Relaxed surfaces of TiGa2O5 (Cmcm)

Miller indices refer to the conventional cell with roughly a = 3.7 Å, b = 9.8 Å, c = 9.9 Å. A slab's termination, or an adsorbate's site, needn't be the most stable one. Unless it was free, the lattice is the bulk crystal's, which may come from another functional.

A (011) slab (12 Ga, 30 O and 6 Ti atoms), relaxed in r2SCAN:
48
Lattice="3.6175 0 0 0 14.0065 0 0 0 25.1938" pbc="T T F"
O 0 10.607 7.444
O 1.809 8.887 7.724
O 1.809 12.866 7.793
Ga 0 8.524 7.913
Ti 1.809 11.088 7.912
O 0 6.624 8.224
Ga 1.809 0.375 8.797
O 1.809 2.356 8.803
O 0 0.621 9.242
Ga 0 2.696 9.436
O 1.809 10.832 9.725
Ti 0 6.356 9.932
O 0 8.625 9.885
O 0 4.468 10.138
Ga 1.809 8.911 10.345
O 1.809 6.896 10.494
O 1.809 13.839 10.87
O 0 2.187 11.329
Ti 0 0.335 11.352
Ga 1.809 11.653 11.421
O 0 12.177 11.677
O 1.809 9.745 12.011
Ga 0 3.981 12.061
O 0 5.944 12.474
O 1.809 4.088 12.72
Ga 1.809 6.052 13.133
O 0 0.287 13.183
O 1.809 11.862 13.516
Ti 1.809 9.698 13.842
Ga 0 12.385 13.772
O 1.809 7.845 13.865
O 0 10.2 14.323
O 0 3.136 14.7
Ga 0 1.121 14.849
O 1.809 5.565 15.056
O 1.809 1.408 15.309
Ti 1.809 3.677 15.262
O 0 13.207 15.469
Ga 1.809 7.337 15.758
O 1.809 9.412 15.952
O 0 7.676 16.391
Ga 0 9.658 16.397
O 1.809 3.409 16.97
Ga 1.809 1.508 17.281
Ti 0 12.951 17.282
O 0 11.172 17.401
O 0 1.146 17.469
O 1.809 13.432 17.75

A (011) slab (12 Ga, 30 O and 6 Ti atoms), relaxed in r2SCAN with the first 18 atoms held:
48
Lattice="3.6175 0 0 0 14.0065 0 0 0 24.9887" pbc="T T F"
O 0 6.336 10.637
Ga 1.809 0.397 10.851
O 1.809 2.514 11.113
O 0 0.65 11.358
Ga 0 2.767 11.62
O 1.809 10.834 11.834
O 0 8.445 12.165
Ga 1.809 8.947 12.427
O 0 4.461 12.476
Ti 0 6.308 12.484
O 1.809 6.796 12.981
O 1.809 13.808 12.99
Ti 0 0.29 13.488
O 0 2.137 13.495
Ga 1.809 11.658 13.544
O 0 12.16 13.807
O 1.809 9.771 14.138
Ga 0 3.831 14.352
O 1.809 11.217 7.358
O 0 13.263 7.439
Ga 0 11.369 7.572
Ga 1.809 13.656 8.006
O 0 7.404 8.278
O 1.809 1.442 8.48
O 1.809 4.868 8.476
Ga 0 5.685 8.829
Ti 1.809 3.091 9.209
O 0 10.77 9.396
O 0 3.455 9.62
O 1.809 12.896 9.742
Ga 0 8.14 9.954
Ti 1.809 10.913 10.074
O 1.809 8.92 10.152
O 1.809 3.942 14.767
O 0 5.876 14.771
O 0 0.314 15.258
Ga 1.809 6.161 15.589
O 1.809 11.858 15.618
Ti 1.809 9.67 15.987
O 1.809 7.924 16.077
Ga 0 12.228 16.151
O 0 3.01 16.268
O 0 10.187 16.487
Ti 1.809 3.433 16.674
Ga 0 0.922 17.102
O 1.809 5.12 17.162
O 1.809 1.663 17.497
O 0 13.215 17.671

A (023) slab (16 Ga, 40 O and 8 Ti atoms), relaxed in r2SCAN:
64
Lattice="3.6175 0 0 1.8088 17.7886 0 0 0 25.4379" pbc="T T F"
O 3.618 2.757 7.169
O 3.618 6.165 7.829
O 1.809 8.527 7.912
O 1.809 0.24 7.955
Ga 3.618 1.167 8.035
O 1.809 12.187 8.203
Ga 3.618 4.146 8.315
Ti 1.809 6.804 8.28
O 3.618 14.627 8.544
Ga 1.809 10.25 8.614
Ga 3.618 12.74 8.692
O 1.809 4.588 8.862
O 3.618 10.544 8.984
Ti 3.618 16.341 9.022
O 1.809 16.768 9.417
O 3.618 1.992 9.71
O 1.809 6.923 10.107
O 3.618 12.554 10.625
O 1.809 10.145 10.738
O 3.618 4.532 10.847
Ga 1.809 5.07 10.837
O 3.618 16.153 11.043
Ti 3.618 10.704 11.111
Ti 3.618 2.479 11.368
Ga 1.809 16.62 11.536
Ga 3.618 14.143 11.605
Ga 1.809 7.957 11.678
O 3.618 8.584 11.786
O 1.809 14.514 11.761
O 1.809 3.025 11.855
O 3.618 0.676 11.971
O 1.809 6.146 12.529
O 3.618 11.005 12.909
O 1.809 16.475 13.467
O 3.618 14.125 13.583
O 3.618 2.637 13.677
O 1.809 8.567 13.652
Ga 1.809 3.007 13.833
Ga 3.618 9.194 13.76
Ga 3.618 0.531 13.902
Ti 1.809 14.672 14.07
Ti 1.809 6.446 14.327
O 1.809 0.998 14.395
Ga 3.618 12.081 14.601
O 1.809 12.619 14.591
O 3.618 7.005 14.7
O 1.809 4.596 14.813
O 3.618 10.228 15.331
O 1.809 15.159 15.728
O 3.618 0.383 16.021
Ti 1.809 0.81 16.416
O 1.809 6.606 16.454
O 3.618 12.563 16.576
Ga 1.809 4.411 16.745
Ga 3.618 6.901 16.824
O 1.809 2.523 16.894
Ga 1.809 13.004 17.123
O 3.618 4.963 17.235
Ti 3.618 10.347 17.158
Ga 1.809 15.983 17.403
O 3.618 8.623 17.526
O 3.618 16.91 17.483
O 1.809 10.986 17.609
O 1.809 14.394 18.269

A (001) slab (8 Ga, 20 O and 4 Ti atoms), relaxed in r2SCAN:
32
Lattice="3.6175 0 0 1.8088 4.9041 0 0 0 33.545" pbc="T T F"
O 1.809 1.783 7.588
Ga 3.618 1.306 7.77
O 1.809 4.428 7.857
Ti 1.809 3.259 9.166
O 3.618 2.532 9.258
O 1.809 4.518 10.545
O 1.809 1.935 11.014
Ga 3.618 1.392 11.242
Ga 1.809 3.579 12.294
O 3.618 3.042 12.522
O 3.618 0.457 12.959
Ti 3.618 1.757 14.284
O 1.809 2.444 14.285
O 3.618 0.455 15.589
O 3.618 3.021 16.023
Ga 1.809 3.557 16.187
Ga 3.618 1.347 17.358
O 1.809 1.883 17.522
O 1.809 4.449 17.956
O 3.618 2.46 19.26
Ti 1.809 3.147 19.261
O 1.809 4.447 20.586
O 1.809 1.862 21.023
Ga 3.618 1.325 21.252
Ga 1.809 3.512 22.303
O 3.618 2.969 22.531
O 3.618 0.386 23
O 1.809 2.372 24.287
Ti 3.618 1.645 24.379
O 3.618 0.476 25.688
Ga 1.809 3.598 25.775
O 3.618 3.121 25.957

A (010) slab (12 Ga, 30 O and 6 Ti atoms), relaxed in r2SCAN:
48
Lattice="3.6175 0 0 0 9.9991 0 0 0 28.5125" pbc="T T F"
O 0 6.096 7.357
O 0 8.902 7.357
Ga 0 0.444 8.373
Ga 0 4.555 8.373
Ti 0 7.499 8.425
O 1.809 0.927 8.549
O 1.809 4.073 8.549
O 0 2.5 9.385
O 1.809 7.499 9.368
Ti 1.809 2.5 9.999
O 0 5.676 9.97
O 0 9.322 9.97
Ga 1.809 5.737 10.521
Ga 1.809 9.262 10.521
O 1.809 1.123 11.269
O 1.809 3.877 11.269
O 1.809 6.221 12.323
O 1.809 8.778 12.323
Ga 1.809 0.582 13.087
Ga 1.809 4.418 13.087
O 0 0.75 13.654
O 0 4.25 13.654
Ti 1.809 7.499 13.683
O 1.809 2.5 14.145
O 0 7.499 14.368
Ti 0 2.5 14.83
O 1.809 5.749 14.858
O 1.809 9.25 14.858
Ga 0 5.581 15.426
Ga 0 9.417 15.426
O 0 1.222 16.189
O 0 3.778 16.189
O 0 6.122 17.244
O 0 8.876 17.244
Ga 0 0.738 17.992
Ga 0 4.262 17.992
O 1.809 0.677 18.543
O 1.809 4.323 18.543
Ti 0 7.499 18.514
O 0 2.5 19.145
O 1.809 7.499 19.128
O 0 5.926 19.964
O 0 9.072 19.964
Ti 1.809 2.5 20.088
Ga 1.809 5.444 20.139
Ga 1.809 9.555 20.139
O 1.809 1.097 21.156
O 1.809 3.903 21.156
